Relaxed structures: Fm-3m Ag(100) on P42/mnm MgF2(100)

10 cells of Ag(100) on 6 of MgF2(100), with [021] along [001]; the film is strained by +0.5% and −0.5% in the plane and +0.0% along its normal. The learned potential PET-MAD placed the film on the substrate, for up to three pairs of terminations. DFT then relaxed up to 6 Å on each side of the interface, with the rest of the substrate held and the rest of the film rigid, and the same atoms of each slab alone.

The interface (Ag60F96Mg48), relaxed in r2SCAN+rVV10:
204
Lattice="9.08 0 0 0 9.1727 0 0 0 44.8" pbc="T T F"
F -0.001 1.638 7.076
F 3.026 1.638 7.076
F 6.052 1.638 7.076
F -0.001 6.224 7.076
F 3.026 6.224 7.076
F 6.052 6.224 7.076
Mg 1.513 2.237 8.058
Mg 4.539 2.237 8.058
Mg 7.566 2.237 8.058
Mg 1.513 6.823 8.058
Mg 4.539 6.823 8.058
Mg 7.566 6.823 8.058
F 0 3.308 8.905
F 3.026 3.308 8.905
F 6.053 3.308 8.905
F 0 7.894 8.905
F 3.026 7.894 8.905
F 6.053 7.894 8.905
F 1.513 0.953 9.518
F 4.539 0.953 9.518
F 7.566 0.953 9.518
F 1.513 5.539 9.518
F 4.539 5.539 9.518
F 7.566 5.539 9.518
Mg -0.001 0.003 10.396
Mg 3.026 0.003 10.396
Mg 6.053 0.003 10.396
Mg -0.001 4.589 10.396
Mg 3.026 4.589 10.396
Mg 6.053 4.589 10.396
F 1.513 3.659 11.284
F 4.54 3.659 11.284
F 7.566 3.659 11.284
F 1.513 8.246 11.284
F 4.54 8.246 11.284
F 7.566 8.246 11.284
F 0 1.375 11.805
F 3.027 1.375 11.805
F 6.053 1.375 11.805
F 0 5.961 11.805
F 3.027 5.961 11.805
F 6.053 5.961 11.805
Mg 1.513 2.293 12.706
Mg 4.54 2.293 12.706
Mg 7.567 2.293 12.706
Mg 1.513 6.88 12.706
Mg 4.54 6.88 12.706
Mg 7.567 6.88 12.706
F 0 3.198 13.61
F 3.027 3.198 13.61
F 6.053 3.198 13.61
F 0 7.784 13.61
F 3.027 7.784 13.61
F 6.053 7.784 13.61
F 1.513 0.905 14.094
F 4.54 0.905 14.094
F 7.567 0.905 14.094
F 1.513 5.491 14.094
F 4.54 5.491 14.094
F 7.567 5.491 14.094
Mg 0 0 14.999
Mg 3.027 0 14.999
Mg 6.053 0 14.999
Mg 0 4.586 14.999
Mg 3.027 4.586 14.999
Mg 6.053 4.586 14.999
F 1.513 3.682 15.904
F 4.54 3.682 15.904
F 7.567 3.682 15.904
F 1.513 8.268 15.904
F 4.54 8.268 15.904
F 7.567 8.268 15.904
F 0 1.388 16.387
F 3.027 1.388 16.387
F 6.053 1.388 16.387
F 0 5.975 16.387
F 3.027 5.975 16.387
F 6.053 5.975 16.387
Mg 1.513 2.293 17.292
Mg 4.54 2.293 17.292
Mg 7.567 2.293 17.292
Mg 1.513 6.88 17.292
Mg 4.54 6.88 17.292
Mg 7.567 6.88 17.292
F 0 3.198 18.197
F 3.027 3.198 18.197
F 6.053 3.198 18.197
F 0 7.784 18.197
F 3.027 7.784 18.197
F 6.053 7.784 18.197
F 1.513 0.905 18.68
F 4.54 0.905 18.68
F 7.567 0.905 18.68
F 1.513 5.491 18.68
F 4.54 5.491 18.68
F 7.567 5.491 18.68
Mg 0 0 19.585
Mg 3.027 0 19.585
Mg 6.053 0 19.585
Mg 0 4.586 19.585
Mg 3.027 4.586 19.585
Mg 6.053 4.586 19.585
F 1.514 3.654 20.472
F 4.541 3.654 20.473
F 7.566 3.656 20.474
F 1.513 8.243 20.466
F 4.539 8.242 20.466
F 7.567 8.24 20.465
F 3.026 1.351 21.032
F 6.053 1.352 21.034
F 9.079 1.352 21.032
F 0.001 5.939 21.027
F 3.026 5.941 21.027
F 6.053 5.94 21.025
Mg 1.514 2.3 21.911
Mg 4.54 2.3 21.91
Mg 7.568 2.306 21.911
Mg 1.512 6.897 21.901
Mg 4.538 6.896 21.901
Mg 7.564 6.89 21.899
F 0.005 3.28 22.74
F 3.03 3.276 22.738
F 6.053 3.274 22.749
F 3.023 7.869 22.732
F 6.053 7.87 22.723
F 9.073 7.865 22.728
F 1.499 1.033 23.429
F 4.52 1.037 23.432
F 7.554 1.037 23.422
F 1.526 5.63 23.411
F 4.558 5.625 23.406
F 7.578 5.626 23.418
Mg 6.078 4.545 24.225
Mg 0.02 4.555 24.215
Mg 3.05 4.556 24.198
Mg 3 9.115 24.236
Mg 6.027 9.126 24.207
Mg 9.058 9.116 24.217
F 1.542 3.799 25.093
F 4.556 3.824 25.121
F 7.599 3.778 25.1
F 1.481 8.327 25.09
F 4.523 8.318 25.073
F 7.533 8.357 25.091
Ag 5.767 2.071 27.548
Ag 8.484 2.989 27.542
Ag 1.241 6.682 27.531
Ag 3.98 7.599 27.532
Ag 0.373 0.3 27.584
Ag 3.069 1.194 27.567
Ag 2.144 3.936 27.573
Ag 4.886 4.871 27.568
Ag 7.606 5.775 27.555
Ag 6.728 8.533 27.567
Ag 4.885 0.26 29.566
Ag 7.603 1.188 29.571
Ag 1.246 2.113 29.579
Ag 3.971 3.024 29.577
Ag 6.691 3.932 29.568
Ag 0.33 4.855 29.558
Ag 3.059 5.778 29.55
Ag 5.793 6.691 29.56
Ag 8.527 7.604 29.574
Ag 2.171 8.516 29.572
Ag 8.509 3.022 31.65
Ag 2.156 3.943 31.648
Ag 4.882 4.859 31.65
Ag 3.974 7.602 31.648
Ag 6.7 8.521 31.646
Ag 0.346 0.269 31.65
Ag 3.067 1.185 31.65
Ag 5.786 2.102 31.652
Ag 7.605 5.771 31.651
Ag 1.249 6.686 31.652
Ag 4.881 0.268 33.73
Ag 7.605 1.185 33.73
Ag 1.25 2.103 33.73
Ag 3.974 3.02 33.73
Ag 6.697 3.937 33.73
Ag 0.342 4.855 33.73
Ag 3.066 5.772 33.73
Ag 5.79 6.689 33.73
Ag 8.514 7.606 33.73
Ag 2.158 8.524 33.73
Ag 0.339 0.266 35.778
Ag 3.063 1.183 35.778
Ag 5.787 2.101 35.778
Ag 8.511 3.018 35.778
Ag 2.155 3.935 35.778
Ag 4.879 4.853 35.778
Ag 7.603 5.77 35.778
Ag 1.247 6.687 35.778
Ag 3.971 7.604 35.778
Ag 6.695 8.521 35.778
Ag 4.877 0.268 37.786
Ag 7.601 1.185 37.786
Ag 1.245 2.102 37.786
Ag 3.969 3.019 37.786
Ag 6.693 3.937 37.786
Ag 0.337 4.854 37.786
Ag 3.061 5.771 37.786
Ag 5.785 6.689 37.786
Ag 8.509 7.606 37.786
Ag 2.153 8.523 37.786

The strained slab of Fm-3m Ag(100) alone (Ag60), relaxed in r2SCAN+rVV10:
60
Lattice="9.08 0 0 0 9.1727 0 0 0 24" pbc="T T F"
Ag 0.338 0.267 6.864
Ag 3.062 1.184 6.864
Ag 5.786 2.102 6.864
Ag 8.51 3.019 6.864
Ag 2.154 3.936 6.864
Ag 4.878 4.853 6.864
Ag 7.602 5.771 6.864
Ag 1.246 6.688 6.864
Ag 3.97 7.605 6.864
Ag 6.694 8.522 6.864
Ag 4.879 0.267 8.871
Ag 7.603 1.184 8.871
Ag 1.247 2.101 8.871
Ag 3.971 3.018 8.871
Ag 6.695 3.936 8.871
Ag 0.339 4.853 8.871
Ag 3.063 5.77 8.871
Ag 5.787 6.687 8.871
Ag 8.511 7.605 8.871
Ag 2.155 8.522 8.871
Ag 0.34 0.267 10.946
Ag 3.064 1.184 10.946
Ag 5.788 2.101 10.946
Ag 8.512 3.018 10.946
Ag 2.156 3.935 10.946
Ag 4.88 4.853 10.946
Ag 7.604 5.77 10.946
Ag 1.248 6.687 10.946
Ag 3.972 7.605 10.946
Ag 6.696 8.522 10.946
Ag 4.88 0.266 13.018
Ag 7.604 1.184 13.018
Ag 1.248 2.101 13.018
Ag 3.972 3.018 13.018
Ag 6.696 3.935 13.018
Ag 0.34 4.853 13.018
Ag 3.064 5.77 13.018
Ag 5.788 6.687 13.018
Ag 8.512 7.604 13.018
Ag 2.156 8.522 13.018
Ag 0.337 0.264 15.066
Ag 3.061 1.181 15.066
Ag 5.785 2.099 15.066
Ag 8.509 3.016 15.066
Ag 2.153 3.933 15.066
Ag 4.877 4.851 15.066
Ag 7.601 5.768 15.066
Ag 1.245 6.685 15.066
Ag 3.969 7.602 15.066
Ag 6.693 8.52 15.066
Ag 4.876 0.266 17.074
Ag 7.6 1.183 17.074
Ag 1.244 2.1 17.074
Ag 3.968 3.018 17.074
Ag 6.692 3.935 17.074
Ag 0.336 4.852 17.074
Ag 3.06 5.769 17.074
Ag 5.784 6.687 17.074
Ag 8.508 7.604 17.074
Ag 2.152 8.521 17.074
